Relaxed point defects in AgPt3 (Pm-3m)

Each is one defect in a periodic cell, named by the atoms that it adds and removes. Nearby atoms may have rearranged, and its site needn't be the most stable one. Unless it was free, the lattice is the bulk crystal's, which may come from another functional.

One Pt vacancy (Ag12Pt35), relaxed in r2SCAN+rVV10:
47
Lattice="3.9505 7.9009 3.9505 3.9505 3.9505 -7.9009 -7.9009 3.9505 3.9505" pbc="T T T"
Ag 3.944 4.069 -7.776
Ag 3.957 7.782 -4.075
Pt 1.965 2.005 -3.968
Pt 1.929 5.919 -3.989
Ag 0 7.901 -3.95
Pt 5.926 9.876 -3.95
Pt -1.985 5.959 -3.915
Pt 1.975 3.95 -1.975
Pt 3.948 5.922 -2.017
Pt -3.962 5.971 -1.971
Pt -1.927 7.933 -1.963
Pt 2.001 7.873 -2.002
Pt 3.924 9.842 -2.005
Pt 0.04 9.873 -1.968
Pt -1.913 11.822 -1.972
Pt 1.975 11.851 -1.975
Pt 5.864 11.88 -1.978
Pt 0.002 1.979 -1.933
Pt -1.96 3.956 -1.937
Pt 0.014 5.891 -1.927
Ag -3.956 8.015 -0.115
Pt -1.975 5.926 0
Pt 1.986 5.896 0.018
Ag 0.041 7.881 0.017
Ag 3.95 7.901 0
Pt -1.913 9.872 -0.028
Pt 1.982 9.871 0.018
Ag 3.922 11.846 0.009
Ag 0.027 11.871 0.024
Ag 0.005 3.837 0.115
Pt -3.964 5.96 1.927
Pt -1.99 7.895 1.937
Pt -2.004 11.856 1.944
Pt -2.023 3.919 1.963
Pt -5.951 3.979 2.002
Pt 0.012 5.88 1.971
Pt 2.004 7.896 2.006
Pt 0 9.876 1.975
Pt -1.965 5.893 3.915
Ag -3.922 7.907 3.942
Ag -0.027 7.882 3.926
Pt -1.982 9.881 3.933
Ag -0.041 11.871 3.934
Pt -5.879 5.932 3.989
Pt 1.913 9.88 3.978
Pt -0.04 9.879 5.918
Pt -3.924 9.91 5.955
